Relaxed structures from a DFT study of C at the Σ7 (321)[-111] symmetric tilt grain boundary in bcc Mo

They can include metastable forms and reference structures, such as a clean host or a free molecule. Learned potentials proposed many of the starting structures, and made any amorphous part.

A periodic cell (CMo150), relaxed in r2SCAN with the first 20 atoms held:
151
Lattice="7.2764 6.8065 0 -6.3669 6.8065 0 0 0 25.7458" pbc="T T T"
Mo -0.894 1.156 0.536
Mo -4.533 7.961 0.536
Mo -1.804 7.962 0.536
Mo 0.925 7.962 0.536
Mo 3.654 7.962 0.536
Mo -1.869 3.673 0.943
Mo 0.859 3.672 0.943
Mo 3.588 3.673 0.943
Mo -0.05 10.479 0.943
Mo 2.678 10.479 0.943
Mo 0.036 1.312 23.963
Mo -3.602 8.119 23.963
Mo -0.873 8.119 23.963
Mo 1.855 8.119 23.963
Mo 4.584 8.119 23.963
Mo -2.767 5.698 24.999
Mo -0.039 5.698 24.999
Mo 2.69 5.698 24.999
Mo 5.419 5.698 24.999
Mo 1.78 12.504 24.999
Mo -5.477 5.985 2.041
Mo -2.748 5.986 2.04
Mo -0.02 5.985 2.041
Mo 2.709 5.985 2.04
Mo 5.437 5.985 2.041
Mo -0.023 1.662 2.897
Mo -3.662 8.47 2.897
Mo -0.933 8.47 2.896
Mo 1.796 8.469 2.897
Mo 4.525 8.469 2.896
Mo -3.654 4.047 3.631
Mo -0.926 4.046 3.632
Mo 1.803 4.047 3.631
Mo -1.836 10.852 3.63
Mo 0.893 10.853 3.63
Mo -4.585 6.472 4.534
Mo -1.856 6.472 4.533
Mo 0.873 6.473 4.532
Mo 3.602 6.473 4.534
Mo 6.33 6.472 4.534
Mo -1.854 2.101 5.367
Mo 0.872 2.102 5.368
Mo -2.768 8.91 5.368
Mo -0.036 8.909 5.368
Mo 2.695 8.908 5.364
Mo -2.759 4.516 6.187
Mo -0.029 4.514 6.186
Mo 2.7 4.515 6.187
Mo -0.939 11.324 6.19
Mo 1.789 11.322 6.186
Mo -0.034 0.143 7.049
Mo 1.787 6.946 7.039
Mo 4.517 6.949 7.043
Mo -3.675 6.952 7.044
Mo -0.946 6.95 7.038
Mo -0.946 2.564 7.903
Mo 1.778 2.567 7.908
Mo -1.857 9.374 7.903
Mo 0.873 9.373 7.896
Mo 3.603 9.369 7.902
Mo -4.582 4.981 8.707
Mo -1.859 4.975 8.698
Mo 0.874 4.974 8.701
Mo 3.606 4.979 8.706
Mo -0.033 11.786 8.708
Mo -0.037 7.419 9.534
Mo 2.71 7.418 9.542
Mo -5.489 7.426 9.56
Mo -2.765 7.433 9.551
Mo 5.432 7.422 9.565
Mo -2.763 3.017 10.48
Mo -0.046 3.024 10.508
Mo 2.687 3.025 10.496
Mo -0.962 9.831 10.483
Mo 1.773 9.82 10.466
Mo -3.697 5.414 11.123
Mo -0.98 5.407 11.106
Mo 1.764 5.405 11.117
Mo 4.504 5.409 11.132
Mo 0.866 12.198 11.152
Mo 0.862 7.846 11.984
Mo -0.918 1.093 12.092
Mo -4.55 7.904 12.093
Mo -1.838 7.89 12.094
Mo 3.598 7.895 12.107
Mo 2.728 10.163 13.153
Mo -2.766 5.752 13.44
Mo -0.021 5.754 13.448
Mo 2.715 5.752 13.43
Mo 5.418 5.803 13.45
Mo 1.773 12.625 13.468
Mo -1.788 3.197 13.643
Mo -0.025 10.138 13.581
Mo 0.943 3.213 13.668
Mo -2.705 10.044 13.688
Mo 1.258 8.089 14.599
Mo -0.844 0.926 14.94
Mo -4.49 7.743 14.919
Mo -1.723 7.697 14.91
Mo 3.778 7.791 14.933
C 0.091 6.604 15.342
Mo -1.06 4.979 15.786
Mo -3.662 5.178 15.775
Mo 4.57 5.208 15.773
Mo 1.805 5.254 15.758
Mo 0.936 12.026 15.802
Mo 0.056 2.781 16.536
Mo 2.774 2.815 16.475
Mo -0.864 9.644 16.458
Mo 1.878 9.659 16.539
Mo 4.577 9.586 16.584
Mo 0.041 7.179 17.341
Mo -5.409 7.175 17.427
Mo -2.693 7.159 17.404
Mo 2.782 7.187 17.41
Mo 5.505 7.169 17.435
Mo 0.931 4.711 18.239
Mo 3.665 4.72 18.226
Mo -1.792 4.722 18.291
Mo 0.025 11.532 18.251
Mo 2.76 11.534 18.273
Mo -1.788 9.097 19.044
Mo -0.882 2.286 19.092
Mo 1.859 2.293 19.067
Mo 0.931 9.108 19.065
Mo 3.657 9.097 19.097
Mo 1.832 6.65 19.905
Mo 4.562 6.646 19.926
Mo -3.612 6.655 19.932
Mo -0.885 6.656 19.926
Mo 0.934 13.457 19.936
Mo -2.706 4.211 20.809
Mo 0.029 4.211 20.796
Mo 2.751 4.211 20.779
Mo -0.891 11.014 20.787
Mo 1.837 11.019 20.799
Mo 0.925 1.799 21.581
Mo -2.713 8.604 21.574
Mo 0.008 8.601 21.569
Mo 2.734 8.6 21.577
Mo 5.469 8.6 21.584
Mo -4.542 6.122 22.438
Mo -1.811 6.122 22.438
Mo 0.917 6.123 22.432
Mo 3.64 6.122 22.43
Mo 6.369 6.121 22.435
Mo -0.913 3.738 23.407
Mo 1.815 3.736 23.404
Mo -1.826 10.544 23.399
Mo 0.902 10.543 23.402
Mo 3.633 10.542 23.404

A periodic cell (CMo150), relaxed in r2SCAN with the first 20 atoms held:
151
Lattice="7.2764 6.8065 0 -6.3669 6.8065 0 0 0 25.7458" pbc="T T T"
Mo -0.894 1.156 0.536
Mo -4.533 7.961 0.536
Mo -1.804 7.962 0.536
Mo 0.925 7.962 0.536
Mo 3.654 7.962 0.536
Mo -1.869 3.673 0.943
Mo 0.859 3.672 0.943
Mo 3.588 3.673 0.943
Mo -0.05 10.479 0.943
Mo 2.678 10.479 0.943
Mo 0.036 1.312 23.963
Mo -3.602 8.119 23.963
Mo -0.873 8.119 23.963
Mo 1.855 8.119 23.963
Mo 4.584 8.119 23.963
Mo -2.767 5.698 24.999
Mo -0.039 5.698 24.999
Mo 2.69 5.698 24.999
Mo 5.419 5.698 24.999
Mo 1.78 12.504 24.999
Mo -5.478 6.021 2.041
Mo -2.751 6.022 2.042
Mo -0.021 6.022 2.04
Mo 2.708 6.022 2.041
Mo 5.438 6.02 2.039
Mo -0.029 1.726 2.889
Mo -3.666 8.531 2.889
Mo -0.937 8.532 2.889
Mo 1.792 8.531 2.89
Mo 4.519 8.533 2.892
Mo -3.657 4.115 3.633
Mo -0.929 4.116 3.63
Mo 1.799 4.115 3.629
Mo -1.836 10.921 3.629
Mo 0.893 10.921 3.632
Mo -4.589 6.562 4.529
Mo -1.857 6.563 4.528
Mo 0.871 6.562 4.528
Mo 3.6 6.562 4.528
Mo 6.328 6.564 4.53
Mo -1.861 2.21 5.368
Mo 0.867 2.208 5.363
Mo -2.767 9.013 5.36
Mo -0.036 9.013 5.363
Mo 2.69 9.014 5.369
Mo -2.762 4.636 6.182
Mo -0.035 4.637 6.182
Mo 2.701 4.634 6.173
Mo -0.934 11.435 6.177
Mo 1.79 11.438 6.186
Mo -0.041 0.276 7.032
Mo -3.674 7.084 7.031
Mo -0.945 7.087 7.039
Mo 1.786 7.091 7.038
Mo 4.511 7.087 7.037
Mo -0.964 2.725 7.911
Mo 1.778 2.718 7.894
Mo -1.849 9.517 7.897
Mo 0.877 9.522 7.919
Mo 3.598 9.53 7.925
Mo -4.571 5.125 8.691
Mo -1.868 5.138 8.692
Mo 0.883 5.131 8.668
Mo 3.618 5.128 8.66
Mo -0.028 11.928 8.675
Mo 0.86 0.805 9.512
Mo -2.763 7.629 9.541
Mo 5.416 7.615 9.549
Mo -0.017 7.613 9.553
Mo 2.706 7.61 9.554
Mo -0.048 3.206 10.48
Mo 2.749 3.195 10.479
Mo -0.894 9.983 10.549
Mo -2.759 3.203 10.605
Mo 1.823 9.998 10.575
Mo -0.946 5.605 11.044
Mo 1.773 5.589 11.04
Mo 4.492 5.594 11.044
Mo 0.852 12.427 11.04
Mo -3.685 5.712 11.102
Mo -4.71 8.18 12.02
Mo -0.946 1.13 12.138
Mo -1.761 7.928 12.121
Mo 0.964 7.945 12.141
Mo 3.641 7.933 12.139
C -3.469 7.021 13.094
Mo -2.593 5.231 13.416
Mo 0.044 5.567 13.379
Mo 2.736 5.579 13.374
Mo 5.472 5.551 13.361
Mo 1.883 12.396 13.351
Mo 0.048 9.887 13.839
Mo -1.725 2.933 13.928
Mo 0.96 3.111 13.912
Mo -2.7 9.912 13.851
Mo 2.761 9.858 13.885
Mo -4.503 7.51 14.926
Mo -1.8 7.496 14.861
Mo 0.941 7.526 14.924
Mo 3.668 7.511 14.93
Mo 6.415 7.497 14.935
Mo 0.948 11.856 15.749
Mo -3.614 5.012 15.809
Mo -0.873 5.05 15.792
Mo 4.583 5.044 15.756
Mo 1.85 5.059 15.778
Mo 0.039 2.639 16.541
Mo 2.757 2.651 16.52
Mo 4.571 9.446 16.548
Mo -0.897 9.459 16.504
Mo 1.827 9.46 16.524
Mo -5.425 7.025 17.442
Mo -2.698 7.032 17.409
Mo 0.022 7.037 17.405
Mo 2.761 7.029 17.419
Mo 5.491 7.024 17.423
Mo 3.673 4.596 18.25
Mo -1.785 4.595 18.262
Mo 0.944 4.597 18.257
Mo 0.026 11.4 18.25
Mo 2.754 11.4 18.265
Mo -0.889 2.184 19.079
Mo 1.843 2.186 19.078
Mo -1.8 8.991 19.066
Mo 0.923 8.991 19.066
Mo 3.655 8.989 19.074
Mo -3.612 6.555 19.931
Mo -0.888 6.555 19.926
Mo 1.837 6.555 19.925
Mo 4.569 6.554 19.932
Mo 0.932 13.359 19.93
Mo -2.707 4.137 20.804
Mo 0.022 4.136 20.802
Mo 2.75 4.137 20.8
Mo -0.889 10.942 20.798
Mo 1.839 10.942 20.799
Mo 0.923 1.73 21.576
Mo -2.714 8.537 21.575
Mo 0.012 8.536 21.574
Mo 2.739 8.537 21.575
Mo 5.47 8.537 21.576
Mo -4.544 6.08 22.444
Mo -1.815 6.08 22.443
Mo 0.913 6.081 22.443
Mo 3.642 6.08 22.442
Mo 6.371 6.079 22.444
Mo -0.913 3.715 23.415
Mo 1.816 3.715 23.415
Mo -1.823 10.52 23.415
Mo 0.906 10.52 23.414
Mo 3.635 10.521 23.413

A periodic cell (CMo150), relaxed in r2SCAN with the first 20 atoms held:
151
Lattice="7.2764 6.8065 0 -6.3669 6.8065 0 0 0 25.7458" pbc="T T T"
Mo -0.894 1.156 0.536
Mo -4.533 7.961 0.536
Mo -1.804 7.962 0.536
Mo 0.925 7.962 0.536
Mo 3.654 7.962 0.536
Mo -1.869 3.673 0.943
Mo 0.859 3.672 0.943
Mo 3.588 3.673 0.943
Mo -0.05 10.479 0.943
Mo 2.678 10.479 0.943
Mo 0.036 1.312 23.963
Mo -3.602 8.119 23.963
Mo -0.873 8.119 23.963
Mo 1.855 8.119 23.963
Mo 4.584 8.119 23.963
Mo -2.767 5.698 24.999
Mo -0.039 5.698 24.999
Mo 2.69 5.698 24.999
Mo 5.419 5.698 24.999
Mo 1.78 12.504 24.999
Mo -5.465 6.014 2.039
Mo -2.736 6.012 2.04
Mo -0.011 6.011 2.041
Mo 2.717 6.013 2.04
Mo 5.448 6.014 2.042
Mo -0.01 1.711 2.891
Mo -3.655 8.516 2.896
Mo -0.928 8.517 2.892
Mo 1.804 8.517 2.888
Mo 4.536 8.519 2.888
Mo -3.639 4.099 3.63
Mo -0.908 4.096 3.634
Mo 1.818 4.1 3.635
Mo -1.823 10.903 3.626
Mo 0.908 10.904 3.627
Mo -4.562 6.54 4.529
Mo -1.839 6.539 4.536
Mo 0.885 6.543 4.531
Mo 3.618 6.542 4.523
Mo 6.348 6.543 4.522
Mo -1.83 2.185 5.362
Mo 0.899 2.185 5.379
Mo -2.755 8.99 5.375
Mo -0.021 8.988 5.362
Mo 2.72 8.986 5.357
Mo -2.726 4.604 6.184
Mo -0.001 4.601 6.187
Mo 2.725 4.607 6.181
Mo -0.915 11.411 6.168
Mo 1.818 11.409 6.171
Mo -0.014 0.235 7.017
Mo 4.539 7.046 7.031
Mo 1.812 7.058 7.024
Mo -3.646 7.05 7.054
Mo -0.931 7.055 7.051
Mo -0.91 2.673 7.916
Mo -1.815 9.497 7.886
Mo 0.914 9.482 7.878
Mo 3.641 9.483 7.897
Mo 1.822 2.686 7.986
Mo -4.526 5.059 8.677
Mo -1.808 5.086 8.686
Mo 0.909 5.123 8.662
Mo 3.631 5.09 8.669
Mo -0.004 11.866 8.667
Mo -5.562 7.398 9.507
Mo 0.003 7.583 9.539
Mo 2.736 7.593 9.535
Mo 5.456 7.59 9.556
Mo -2.763 7.663 9.607
C 1.993 2.159 10.155
Mo -2.698 3.141 10.549
Mo -0.793 9.938 10.484
Mo 1.879 9.924 10.514
Mo 0.128 3.139 10.555
Mo 1.768 5.634 11.044
Mo 4.537 5.622 11.017
Mo -3.655 5.534 11.071
Mo -0.946 5.581 11.055
Mo 0.873 12.319 11.072
Mo 3.061 3.373 11.391
Mo -0.869 1.124 12.146
Mo -4.511 7.892 12.136
Mo 0.985 7.958 12.135
Mo 3.708 7.957 12.146
Mo -1.696 7.933 12.174
Mo -2.752 5.603 13.388
Mo -0.011 5.593 13.377
Mo 2.716 5.608 13.378
Mo 5.416 5.563 13.38
Mo 1.792 12.419 13.403
Mo -1.786 3.11 13.866
Mo 0.936 3.103 13.879
Mo 0.009 9.915 13.895
Mo 2.749 9.921 13.867
Mo -2.756 9.903 14.022
Mo -1.827 7.543 14.94
Mo -4.566 7.559 14.928
Mo 0.893 7.57 14.913
Mo 3.627 7.574 14.92
Mo 6.349 7.564 14.908
Mo -3.642 5.084 15.773
Mo -0.907 5.085 15.768
Mo 1.814 5.094 15.778
Mo 4.546 5.096 15.784
Mo 0.902 11.889 15.773
Mo -0.013 2.691 16.527
Mo 1.809 9.5 16.525
Mo 4.537 9.499 16.517
Mo 2.717 2.69 16.558
Mo -0.907 9.494 16.551
Mo -5.456 7.065 17.42
Mo -2.722 7.063 17.425
Mo 0.009 7.067 17.422
Mo 2.735 7.071 17.417
Mo 5.465 7.068 17.416
Mo -1.811 4.628 18.255
Mo 0.914 4.632 18.259
Mo 3.646 4.631 18.261
Mo 0.008 11.436 18.261
Mo 2.737 11.434 18.254
Mo -0.912 2.214 19.071
Mo 1.817 2.213 19.077
Mo -1.818 9.019 19.082
Mo 0.913 9.019 19.078
Mo 3.638 9.02 19.072
Mo -3.634 6.579 19.931
Mo -0.905 6.58 19.93
Mo 1.824 6.58 19.93
Mo 4.552 6.583 19.93
Mo 0.914 13.386 19.93
Mo -2.721 4.157 20.8
Mo 0.006 4.156 20.801
Mo 2.735 4.157 20.802
Mo -0.902 10.964 20.8
Mo 1.827 10.964 20.802
Mo 0.909 1.748 21.577
Mo -2.728 8.556 21.579
Mo 0.003 8.554 21.578
Mo 2.731 8.556 21.578
Mo 5.457 8.554 21.576
Mo -4.552 6.091 22.442
Mo -1.823 6.09 22.443
Mo 0.905 6.091 22.443
Mo 3.634 6.091 22.444
Mo 6.362 6.091 22.443
Mo -0.919 3.72 23.413
Mo 1.809 3.72 23.412
Mo -1.828 10.526 23.414
Mo 0.901 10.526 23.413
Mo 3.629 10.525 23.413

A periodic cell (CMo150), relaxed in r2SCAN with the first 20 atoms held:
151
Lattice="7.2764 6.8065 0 -6.3669 6.8065 0 0 0 25.7458" pbc="T T T"
Mo -0.894 1.156 0.536
Mo -4.533 7.961 0.536
Mo -1.804 7.962 0.536
Mo 0.925 7.962 0.536
Mo 3.654 7.962 0.536
Mo -1.869 3.673 0.943
Mo 0.859 3.672 0.943
Mo 3.588 3.673 0.943
Mo -0.05 10.479 0.943
Mo 2.678 10.479 0.943
Mo 0.036 1.312 23.963
Mo -3.602 8.119 23.963
Mo -0.873 8.119 23.963
Mo 1.855 8.119 23.963
Mo 4.584 8.119 23.963
Mo -2.767 5.698 24.999
Mo -0.039 5.698 24.999
Mo 2.69 5.698 24.999
Mo 5.419 5.698 24.999
Mo 1.78 12.504 24.999
Mo -5.471 6.004 2.04
Mo -2.744 6.002 2.034
Mo -0.013 6.005 2.037
Mo 2.718 6.005 2.034
Mo 5.444 6.007 2.039
Mo -0.019 1.698 2.892
Mo -3.657 8.503 2.886
Mo -0.926 8.503 2.885
Mo 1.804 8.505 2.887
Mo 4.53 8.505 2.891
Mo -3.646 4.083 3.628
Mo -0.917 4.083 3.625
Mo 1.812 4.083 3.625
Mo -1.828 10.892 3.625
Mo 0.901 10.892 3.626
Mo -4.58 6.521 4.523
Mo -1.844 6.519 4.519
Mo 0.893 6.518 4.511
Mo 3.613 6.524 4.526
Mo 6.34 6.522 4.527
Mo -2.75 8.967 5.35
Mo -0.016 8.968 5.349
Mo -1.845 2.157 5.369
Mo 0.881 2.158 5.361
Mo 2.705 8.967 5.362
Mo -2.741 4.574 6.178
Mo -0.009 4.572 6.175
Mo 2.712 4.585 6.172
Mo -0.92 11.397 6.174
Mo 1.801 11.387 6.182
Mo -0.027 0.225 7.049
Mo -3.668 7.015 7.001
Mo -0.883 7.011 6.982
Mo 1.808 7.025 7.031
Mo 4.528 7.033 7.043
Mo -0.926 2.635 7.926
Mo 1.801 2.643 7.9
Mo -1.817 9.484 7.858
Mo 0.897 9.462 7.902
Mo 3.609 9.457 7.917
Mo -1.823 5.019 8.68
Mo 0.897 5.05 8.684
Mo -4.57 5.06 8.685
Mo 3.618 5.064 8.676
Mo -0.017 11.88 8.688
Mo -2.575 7.482 9.325
Mo 0.034 7.534 9.541
Mo 2.707 7.533 9.562
Mo 5.412 7.534 9.562
Mo -5.458 7.553 9.603
Mo -2.772 3.126 10.543
Mo 2.704 3.075 10.472
Mo -0.907 9.905 10.502
Mo 1.808 9.939 10.548
Mo -0.059 3.113 10.568
C -3.701 7.787 10.937
Mo -0.971 5.523 11.071
Mo 1.75 5.494 11.087
Mo 4.45 5.48 11.071
Mo -3.719 5.624 11.089
Mo 0.805 12.326 11.079
Mo -1.877 7.935 12.096
Mo 0.907 7.929 12.128
Mo 3.578 7.915 12.123
Mo 6.228 7.901 12.138
Mo -4.888 7.995 12.508
Mo -2.783 5.611 13.418
Mo 2.683 5.646 13.414
Mo 5.397 5.603 13.401
Mo -0.065 5.681 13.401
Mo 1.758 12.367 13.405
Mo -0.019 9.912 13.835
Mo 2.744 9.911 13.847
Mo -1.823 3.154 13.87
Mo -2.736 9.921 13.88
Mo 0.908 3.232 13.983
Mo -1.834 7.6 14.934
Mo 0.899 7.603 14.929
Mo 3.652 7.594 14.917
Mo 6.401 7.59 14.899
Mo -4.522 7.553 15.054
Mo -3.642 5.091 15.793
Mo -0.928 5.127 15.794
Mo 1.808 5.131 15.793
Mo 4.546 5.109 15.781
Mo 0.903 11.908 15.788
Mo -0.009 2.72 16.543
Mo -0.921 9.524 16.533
Mo 1.809 9.515 16.525
Mo 4.549 9.512 16.521
Mo 2.727 2.735 16.565
Mo 0.005 7.095 17.429
Mo 2.74 7.093 17.42
Mo 5.47 7.092 17.419
Mo -5.451 7.084 17.45
Mo -2.707 7.089 17.456
Mo -1.81 4.646 18.267
Mo 0.915 4.656 18.268
Mo 3.65 4.656 18.264
Mo 2.739 11.447 18.265
Mo 0.01 11.451 18.265
Mo -0.909 2.231 19.083
Mo 1.82 2.234 19.089
Mo -1.816 9.04 19.086
Mo 0.911 9.037 19.078
Mo 3.639 9.034 19.078
Mo -3.631 6.593 19.942
Mo -0.901 6.595 19.944
Mo 1.825 6.596 19.936
Mo 4.554 6.595 19.933
Mo 0.915 13.399 19.939
Mo -2.72 4.168 20.807
Mo 0.008 4.169 20.808
Mo 2.737 4.17 20.805
Mo -0.9 10.976 20.805
Mo 1.829 10.973 20.807
Mo 0.912 1.759 21.584
Mo -2.726 8.567 21.584
Mo 0.003 8.566 21.582
Mo 2.731 8.565 21.579
Mo 5.459 8.564 21.58
Mo -4.551 6.096 22.447
Mo -1.822 6.097 22.446
Mo 0.909 6.098 22.447
Mo 3.636 6.098 22.443
Mo 6.364 6.097 22.443
Mo -0.917 3.723 23.415
Mo 1.811 3.724 23.417
Mo -1.828 10.53 23.416
Mo 0.901 10.53 23.414
Mo 3.63 10.529 23.415

A periodic cell (CMo150), relaxed in r2SCAN with the first 20 atoms held:
151
Lattice="7.2764 6.8065 0 -6.3669 6.8065 0 0 0 25.7458" pbc="T T T"
Mo -0.894 1.156 0.536
Mo -4.533 7.961 0.536
Mo -1.804 7.962 0.536
Mo 0.925 7.962 0.536
Mo 3.654 7.962 0.536
Mo -1.869 3.673 0.943
Mo 0.859 3.672 0.943
Mo 3.588 3.673 0.943
Mo -0.05 10.479 0.943
Mo 2.678 10.479 0.943
Mo 0.036 1.312 23.963
Mo -3.602 8.119 23.963
Mo -0.873 8.119 23.963
Mo 1.855 8.119 23.963
Mo 4.584 8.119 23.963
Mo -2.767 5.698 24.999
Mo -0.039 5.698 24.999
Mo 2.69 5.698 24.999
Mo 5.419 5.698 24.999
Mo 1.78 12.504 24.999
Mo -5.468 5.994 2.039
Mo -2.739 5.994 2.038
Mo -0.01 5.995 2.04
Mo 2.718 5.994 2.039
Mo 5.445 5.995 2.039
Mo -0.013 1.679 2.894
Mo -3.652 8.486 2.893
Mo -0.923 8.486 2.894
Mo 1.804 8.486 2.894
Mo 4.533 8.486 2.895
Mo -3.643 4.066 3.63
Mo -0.913 4.065 3.629
Mo 1.816 4.065 3.632
Mo -1.822 10.871 3.631
Mo 0.905 10.872 3.631
Mo -4.569 6.497 4.529
Mo -1.84 6.496 4.533
Mo 0.888 6.497 4.532
Mo 3.616 6.497 4.533
Mo 6.344 6.496 4.53
Mo -1.839 2.13 5.362
Mo 0.891 2.129 5.363
Mo -2.746 8.935 5.367
Mo -0.019 8.935 5.367
Mo 2.707 8.936 5.365
Mo -2.736 4.546 6.181
Mo -0.004 4.549 6.184
Mo 2.72 4.545 6.185
Mo -0.922 11.352 6.186
Mo 1.809 11.352 6.18
Mo -0.01 0.178 7.035
Mo -3.648 6.986 7.036
Mo -0.916 6.988 7.043
Mo 1.807 6.983 7.046
Mo 4.534 6.986 7.04
Mo -0.916 2.606 7.901
Mo 1.809 2.604 7.899
Mo -1.827 9.411 7.909
Mo 0.897 9.412 7.91
Mo 3.624 9.411 7.896
Mo -4.552 5.019 8.688
Mo -1.82 5.02 8.685
Mo 0.906 5.013 8.704
Mo 3.629 5.019 8.702
Mo -0.006 11.823 8.691
Mo -5.457 7.466 9.54
Mo 5.454 7.473 9.537
Mo -2.722 7.472 9.55
Mo 0.007 7.468 9.566
Mo 2.718 7.468 9.557
Mo 2.735 3.04 10.471
Mo -2.704 3.081 10.463
Mo 0.01 3.061 10.484
Mo -0.912 9.869 10.508
Mo 1.818 9.868 10.489
Mo -3.662 5.461 11.092
Mo -0.941 5.481 11.092
Mo 4.518 5.471 11.089
Mo 0.885 12.256 11.089
Mo 1.811 5.441 11.152
Mo -0.87 1.096 12.065
Mo -4.508 7.868 12.078
Mo -1.788 7.936 12.138
Mo 0.916 7.933 12.106
Mo 3.753 8.064 12.066
C 1.799 4.461 13.438
Mo 0.016 5.622 13.42
Mo -2.747 5.695 13.421
Mo 5.461 5.754 13.424
Mo 2.865 6.142 13.405
Mo 1.798 12.51 13.426
Mo -2.768 10.071 13.689
Mo 0.725 2.847 13.778
Mo -1.883 3.181 13.795
Mo 0.022 9.994 13.807
Mo 2.713 10.014 13.801
Mo -4.504 7.605 14.945
Mo -1.806 7.649 14.905
Mo 0.884 7.669 14.913
Mo 6.37 7.617 14.983
Mo 3.707 7.764 15.024
Mo 1.826 5.113 15.686
Mo -3.63 5.15 15.791
Mo -0.917 5.144 15.791
Mo 4.541 5.168 15.771
Mo 0.913 11.948 15.79
Mo 2.72 2.748 16.499
Mo -0.001 2.758 16.536
Mo -0.93 9.576 16.492
Mo 1.802 9.577 16.53
Mo 4.551 9.592 16.561
Mo -5.442 7.118 17.439
Mo -2.705 7.128 17.425
Mo 0.019 7.115 17.403
Mo 2.726 7.12 17.43
Mo 5.472 7.115 17.455
Mo 0.92 4.675 18.246
Mo 3.632 4.68 18.23
Mo -1.806 4.687 18.267
Mo 0 11.485 18.253
Mo 2.737 11.49 18.267
Mo -0.907 2.26 19.085
Mo 1.823 2.258 19.074
Mo -1.818 9.067 19.058
Mo 0.904 9.065 19.066
Mo 3.635 9.065 19.085
Mo -3.629 6.622 19.935
Mo -0.901 6.62 19.93
Mo 1.821 6.615 19.925
Mo 4.548 6.615 19.933
Mo 0.916 13.423 19.941
Mo -2.721 4.188 20.804
Mo 0.01 4.186 20.801
Mo 2.736 4.184 20.793
Mo -0.908 10.992 20.792
Mo 1.823 10.993 20.8
Mo 0.911 1.776 21.58
Mo -2.727 8.582 21.576
Mo -0.001 8.582 21.575
Mo 2.725 8.58 21.578
Mo 5.456 8.58 21.58
Mo -4.55 6.108 22.444
Mo -1.821 6.108 22.44
Mo 0.906 6.108 22.437
Mo 3.633 6.107 22.438
Mo 6.362 6.107 22.44
Mo -0.917 3.73 23.41
Mo 1.811 3.73 23.41
Mo -1.829 10.534 23.409
Mo 0.898 10.535 23.409
Mo 3.628 10.535 23.41
